Relaxed point defects in Co3Al2B2 (Cmmm)

Each is one defect in a periodic cell, named by the atoms that it adds and removes. Nearby atoms may have rearranged, and its site needn't be the most stable one. Unless it was free, the lattice is the bulk crystal's, which may come from another functional.

One Co vacancy (Al22B22Co32, net moment 23.6 μB), relaxed in r2SCAN:
76
Lattice="8.8805 0 2.7628 4.4403 8.2664 -2.7628 -1.4801 8.2664 5.5255" pbc="T T T"
B 2.96 4.599 -1.371
Al 5.921 6.897 -1.383
Co 2.904 3.005 -0.001
Co 4.458 5.246 0.003
Co 7.358 5.264 -0.007
Co 4.437 8.269 -0.015
Co 7.395 8.268 -0.006
Co 10.372 8.267 0.001
Co 4.439 11.288 -0.027
Al 1.442 1.374 1.36
Al 4.44 1.36 1.381
B 1.474 3.649 1.376
B 4.441 3.644 1.381
B 7.406 3.651 1.388
B 8.879 4.536 1.422
B 2.959 4.599 1.37
B 5.92 4.601 1.393
Al 2.958 6.899 1.377
Al 5.921 6.899 1.383
Al 8.879 6.889 1.37
Al 11.837 6.89 1.387
Al 2.957 9.621 1.375
Al 5.923 9.624 1.377
Al 8.881 9.619 1.381
Al 11.873 9.635 1.361
B 2.961 11.912 1.373
B 5.921 11.915 1.374
B 8.884 11.911 1.378
B 4.44 12.872 1.361
Co 2.97 3.001 2.773
Co 5.974 3.007 2.765
Co 7.453 5.212 2.766
Co 10.305 5.213 2.759
Co 1.52 5.259 2.769
Co 4.418 5.252 2.762
Co 1.475 8.264 2.767
Co 4.444 8.263 2.755
Co 7.403 8.256 2.769
Co 10.359 8.258 2.758
Co 1.491 11.263 2.754
Co 4.446 11.264 2.76
Co 7.403 11.268 2.766
Co 10.344 11.264 2.771
Co 2.956 13.517 2.762
Co 5.924 13.517 2.763
Co 8.882 13.53 2.764
Co 2.959 16.466 2.762
B 7.404 3.644 4.141
B 8.879 4.535 4.104
B 5.919 4.605 4.133
Al 0.003 6.889 4.139
Al 2.961 6.909 4.149
Al 5.919 6.9 4.142
Al 2.959 9.623 4.144
Al 5.923 9.623 4.147
Al 8.88 9.619 4.15
B 2.958 11.908 4.147
B 5.922 11.916 4.15
B 4.438 12.864 4.137
B 10.359 12.863 4.144
Al 7.399 15.169 4.148
Al 10.357 15.166 4.143
B 2.963 4.603 4.151
Al 8.881 6.887 4.153
Al -0.037 9.636 4.165
B 8.877 11.913 4.153
B 7.4 12.881 4.164
Co 7.355 5.254 5.525
Co 1.466 8.27 5.525
Co 4.445 8.272 5.532
Co 7.402 8.266 5.54
Co 4.441 11.264 5.518
Co 8.917 13.52 5.522
Co 7.397 11.291 5.55
Al 5.957 9.639 6.93
B 8.874 11.91 6.911

One Al vacancy (Al21B22Co33, net moment 26.5 μB), relaxed in r2SCAN:
76
Lattice="8.8805 0 2.7628 4.4403 8.2664 -2.7628 -1.4801 8.2664 5.5255" pbc="T T T"
Al 5.928 6.897 -1.377
Co 2.9 2.982 0.003
Co 4.363 5.254 -0.002
Co 7.437 5.253 -0.009
Co 4.448 8.254 0.01
Co 7.412 8.265 0.018
Co 10.367 8.264 0.009
Co 4.446 11.283 -0.022
B 5.909 4.603 1.347
B 4.46 12.883 1.332
Al 1.469 1.371 1.39
Al 4.44 1.353 1.372
B 7.402 3.647 1.367
B 1.408 3.701 1.394
B 4.416 3.651 1.361
B 2.909 4.609 1.386
B 8.876 4.63 1.434
Al 2.959 6.889 1.387
Al 5.934 6.902 1.379
Al 8.887 6.879 1.42
Al 11.838 6.91 1.378
Al 2.969 9.62 1.383
Al 5.942 9.621 1.398
Al 8.903 9.625 1.388
Al 11.856 9.629 1.392
B 2.985 11.921 1.39
B 5.937 11.91 1.39
B 8.929 11.927 1.402
Co 7.328 5.26 2.703
Co 10.417 5.272 2.72
Co 1.408 8.209 2.701
Co 2.996 2.979 2.771
Co 5.937 2.974 2.766
Co 8.872 3.017 2.786
Co 1.565 5.254 2.822
Co 4.448 5.281 2.762
Co 7.491 8.214 2.828
Co 10.295 8.211 2.829
Co 4.448 8.268 2.764
Co 1.486 11.279 2.761
Co 4.444 11.263 2.754
Co 7.429 11.286 2.772
Co 10.428 11.264 2.765
Co 3.012 13.519 2.775
Co 5.893 13.517 2.772
Co 8.973 13.537 2.763
Co 2.974 16.517 2.757
B 7.488 3.708 4.144
B 5.99 4.622 4.141
Al 0.011 6.871 4.108
Al 5.939 6.896 4.141
B 8.893 7.521 4.143
Al -0.007 9.624 4.144
Al 2.942 9.62 4.131
Al 5.941 9.627 4.145
Al 8.897 9.726 4.144
B 5.929 11.924 4.145
B 8.903 11.957 4.14
B 1.472 12.879 4.118
B 7.411 12.89 4.119
Al 7.406 15.173 4.144
Al 10.38 15.18 4.149
B 2.988 4.61 4.176
Al 2.96 6.905 4.151
B 2.953 11.913 4.151
B 4.44 12.864 4.17
B 10.39 12.893 4.176
Co 7.491 8.211 5.461
Co 1.472 8.261 5.512
Co 4.449 8.271 5.515
Co 4.436 11.263 5.521
Co 7.419 11.29 5.533
Co 8.844 13.534 5.522
Co 7.362 5.275 5.574
Al 5.949 9.617 6.894
B 8.869 11.925 6.903

One B vacancy (Al22B21Co33, net moment 25.9 μB), relaxed in r2SCAN:
76
Lattice="8.8805 0 2.7628 4.4403 8.2664 -2.7628 -1.4801 8.2664 5.5255" pbc="T T T"
Al 5.919 6.9 -1.382
Co 2.899 2.989 -0.002
Co 4.356 5.255 -0.008
Co 7.439 5.252 -0.014
Co 4.436 8.254 -0.009
Co 7.397 8.269 -0.007
Co 10.36 8.271 -0.01
Co 4.436 11.282 -0.027
B 5.902 4.607 1.34
B 4.447 12.884 1.332
Al 1.46 1.37 1.378
Al 4.43 1.361 1.372
B 1.4 3.697 1.382
B 4.409 3.652 1.367
B 7.397 3.654 1.368
B 2.908 4.606 1.38
B 8.871 4.62 1.418
Al 2.945 6.908 1.377
Al 5.915 6.904 1.362
Al 8.879 6.904 1.381
Al 11.833 6.906 1.361
Al 2.967 9.623 1.377
Al 5.914 9.627 1.378
Al 8.888 9.626 1.376
Al 11.857 9.637 1.371
B 2.973 11.922 1.383
B 5.924 11.921 1.381
B 8.91 11.918 1.381
Co 7.343 5.274 2.723
Co 10.398 5.28 2.729
Co 2.943 2.993 2.758
Co 5.933 2.994 2.754
Co 8.887 3.016 2.774
Co 1.536 5.274 2.787
Co 4.438 5.279 2.756
Co 1.477 8.261 2.757
Co 4.44 8.267 2.758
Co 7.404 8.266 2.754
Co 10.362 8.265 2.754
Co 1.475 11.264 2.757
Co 4.437 11.273 2.752
Co 7.422 11.274 2.758
Co 10.421 11.256 2.751
Co 3.011 13.521 2.763
Co 5.881 13.517 2.763
Co 8.968 13.52 2.757
Co 2.961 16.52 2.757
B 7.479 3.696 4.126
B 5.971 4.606 4.13
Al 8.881 6.84 4.135
Al 0.002 6.899 4.127
Al 5.933 6.911 4.135
Al -0.01 9.621 4.134
Al 2.951 9.626 4.138
Al 5.924 9.63 4.137
Al 8.887 9.612 4.135
B 2.945 11.917 4.138
B 5.921 11.92 4.139
B 8.894 11.913 4.132
B 1.466 12.876 4.099
B 7.407 12.872 4.106
Al 7.4 15.169 4.133
Al 10.361 15.172 4.148
B 2.978 4.609 4.172
Al 2.964 6.905 4.153
B 4.433 12.869 4.167
B 10.372 12.875 4.176
Co 7.359 5.279 5.543
Co 1.473 8.264 5.521
Co 4.44 8.272 5.519
Co 7.404 8.263 5.517
Co 4.417 11.272 5.516
Co 7.41 11.275 5.522
Co 8.824 13.521 5.51
Al 5.93 9.629 6.896
B 8.866 11.923 6.894
